Relaxed structures: Zr5P2Se4

One point defect at a time was put into Zr5P2Se4: Se vacancy (3-fold site); Se vacancy (6-fold site); P interstitial. The perfect cell has 33 atoms. Its lattice was held, and the atoms relaxed.

Zr5P2Se4 (C2/m), relaxed in rVV10:
{"group": "C2/m", "cell": {"a": 6.462, "b": 3.731, "c": 19.687, "beta": 96.28}, "sites": [["P", "4i", 0.246, 0, 0.7382], ["Se", "4i", 0.1364, 0.5, 0.9093], ["Se", "4i", 0.1416, 0, 0.4246], ["Zr", "2a", 0, 0, 0], ["Zr", "4i", 0.0534, 0.5, 0.6606], ["Zr", "4i", 0.0629, 0, 0.1888]]}

A neutral Se vacancy (3-fold site) in Zr5P2Se4 (C2/m), 33-atom cell, relaxed in rVV10:
32
Lattice="5.5965 3.2311 0 5.5965 -3.2311 0 -1.8656 -1.0771 -19.5685" pbc="T T T"
Zr 1.863 -1.073 -19.556
Zr 5.596 -1.077 -19.557
Zr 3.734 2.15 -19.556
Se 3.729 -2.155 -17.776
Se 1.866 1.078 -17.773
Se 5.597 1.077 -17.773
Zr 1.866 -1.077 -15.861
Zr 5.596 -1.077 -15.876
Zr 3.731 2.154 -15.861
P 5.597 -3.206 -14.435
P 3.753 -0.013 -14.435
P 7.44 -0.013 -14.435
Zr 3.622 -2.217 -13.005
Zr 1.974 1.014 -13.005
Zr 5.596 1.203 -13.005
Se 1.865 -1.077 -11.26
Se 3.731 2.154 -11.26
Se 5.596 -3.225 -8.308
Se 3.737 -0.003 -8.308
Se 7.457 -0.003 -8.308
Zr 3.727 -2.156 -6.634
Zr 1.87 1.074 -6.634
Zr 5.596 1.082 -6.634
P 1.865 -1.078 -5.118
P 5.597 -1.077 -5.118
P 3.73 2.154 -5.118
Zr 0 -0.001 -3.689
Zr 3.73 0 -3.689
Zr 7.463 0.001 -3.688
Se 3.733 -2.153 -1.763
Se 1.865 1.076 -1.766
Se 5.595 1.077 -1.766

A neutral Se vacancy (3-fold site) in Zr5P2Se4 (C2/m), 33-atom cell, relaxed in r2SCAN+D3(BJ):
32
Lattice="5.5261 3.1905 0 5.5261 -3.1905 0 -1.842 -1.0635 -19.3383" pbc="T T T"
Zr 1.837 -1.062 -19.328
Zr 5.532 -1.06 -19.328
Zr 3.683 2.122 -19.328
Se 3.685 -2.127 -17.586
Se 1.842 1.063 -17.581
Se 5.526 1.064 -17.581
Zr 1.843 -1.064 -15.708
Zr 5.526 -1.064 -15.72
Zr 9.21 -1.063 -15.708
P 5.526 -3.171 -14.297
P 3.701 -0.01 -14.297
P 7.351 -0.01 -14.297
Zr 3.583 -2.185 -12.876
Zr 1.943 1.005 -12.876
Zr 5.526 1.18 -12.876
Se 1.842 -1.063 -11.168
Se 3.684 2.127 -11.168
Se 5.526 -3.185 -8.175
Se 3.689 -0.003 -8.175
Se 7.363 -0.003 -8.175
Zr 3.681 -2.129 -6.535
Zr 1.845 1.061 -6.535
Zr 5.526 1.067 -6.535
P 1.842 -1.064 -5.027
P 5.526 -1.063 -5.027
P 9.209 -1.063 -5.027
Zr 0 -0.001 -3.612
Zr 3.683 0.001 -3.612
Zr 7.369 0 -3.611
Se 3.687 -2.125 -1.731
Se 7.366 -2.127 -1.73
Se 5.525 1.062 -1.73

A neutral Se vacancy (6-fold site) in Zr5P2Se4 (C2/m), 33-atom cell, relaxed in rVV10:
32
Lattice="5.5965 3.2311 0 5.5965 -3.2311 0 -1.8656 -1.0771 -19.5685" pbc="T T T"
Zr -1.849 -1.068 -19.552
Zr 1.866 -1.096 -19.552
Zr 5.58 -1.068 -19.552
Se 3.731 -2.154 -17.787
Se 5.596 1.077 -17.787
Zr 1.865 -1.147 -15.918
Zr 5.536 -1.042 -15.917
Zr 3.791 2.189 -15.917
P 0.011 0.006 -14.505
P 3.719 0.006 -14.505
P 7.462 -0.013 -14.505
Zr 1.865 1.077 -13.007
Zr 3.73 -2.154 -12.946
Zr 5.596 1.076 -12.946
Se 1.865 -1.076 -11.304
Se 5.597 -1.078 -11.304
Se 3.73 2.153 -11.304
Se 0 0 -8.284
Se 3.731 0.001 -8.284
Se 7.463 0 -8.284
Zr 3.731 -2.15 -6.612
Zr 1.863 1.076 -6.611
Zr 5.6 1.076 -6.612
P 1.866 -1.077 -5.092
P 5.597 -1.077 -5.092
P 3.731 2.154 -5.086
Zr 0.004 0.003 -3.661
Zr 3.731 -0.006 -3.661
Zr 7.457 0.003 -3.661
Se 3.731 -2.144 -1.73
Se 1.857 1.072 -1.73
Se 5.605 1.072 -1.73

A neutral Se vacancy (6-fold site) in Zr5P2Se4 (C2/m), 33-atom cell, relaxed in r2SCAN+D3(BJ):
32
Lattice="5.5261 3.1905 0 5.5261 -3.1905 0 -1.842 -1.0635 -19.3383" pbc="T T T"
Zr 1.842 -1.093 -19.329
Zr -1.816 -1.049 -19.329
Zr 5.5 -1.048 -19.329
Se 3.684 -2.127 -17.594
Se 5.526 1.064 -17.594
Zr 1.842 -1.135 -15.76
Zr 5.464 -1.028 -15.76
Zr 3.745 2.162 -15.76
P 0.011 0.006 -14.361
P 3.673 0.006 -14.361
P 7.368 -0.013 -14.361
Zr 1.842 1.063 -12.875
Zr 3.683 -2.127 -12.811
Zr 5.526 1.063 -12.811
Se 1.842 -1.062 -11.202
Se 5.527 -1.065 -11.202
Se 3.682 2.126 -11.202
Se -0.001 0 -8.153
Se 3.684 0.001 -8.153
Se 7.369 0 -8.153
Zr 3.684 -2.123 -6.515
Zr 1.839 1.062 -6.514
Zr 5.53 1.062 -6.515
P 1.842 -1.063 -5.004
P 5.526 -1.063 -5.004
P 3.684 2.127 -4.998
Zr 0.005 0.003 -3.587
Zr 3.684 -0.006 -3.587
Zr 7.363 0.003 -3.587
Se 3.684 -2.12 -1.698
Se 1.836 1.06 -1.697
Se 5.532 1.06 -1.698

A neutral P interstitial in Zr5P2Se4 (C2/m), 33-atom cell, relaxed in rVV10:
34
Lattice="5.5965 3.2311 0 5.5965 -3.2311 0 -1.8656 -1.0771 -19.5685" pbc="T T T"
Zr 1.862 -1.075 -19.484
Zr 5.597 -1.081 -19.484
Zr 3.733 2.155 -19.484
Se 3.731 -2.154 -17.719
Se 1.866 1.077 -17.726
Se 5.597 1.076 -17.719
Zr 1.867 -1.07 -15.808
Zr 5.603 -1.079 -15.808
Zr 3.724 2.15 -15.807
P -0.013 -0.007 -14.424
P 3.745 -0.007 -14.424
P 7.462 0.016 -14.424
Zr 3.731 -2.154 -12.954
Zr 1.867 1.078 -13.006
Zr 5.597 1.077 -12.954
Se 1.866 -1.084 -11.242
Se 5.591 -1.073 -11.242
Se 3.738 2.158 -11.242
P 1.865 1.077 -9.552
Se -0.022 -0.013 -8.167
Se 3.751 -0.012 -8.167
Se 7.461 0.024 -8.167
Zr 3.73 -2.154 -6.413
Zr 1.864 1.076 -6.369
Zr 5.596 1.077 -6.413
P 1.865 -1.091 -4.962
P 5.584 -1.071 -4.962
P 3.742 2.16 -4.962
Zr 0.004 0.003 -3.59
Zr 3.726 0.001 -3.59
Zr 7.461 -0.005 -3.59
Se 3.731 -2.154 -1.677
Se 1.865 1.077 -1.67
Se 5.597 1.077 -1.676
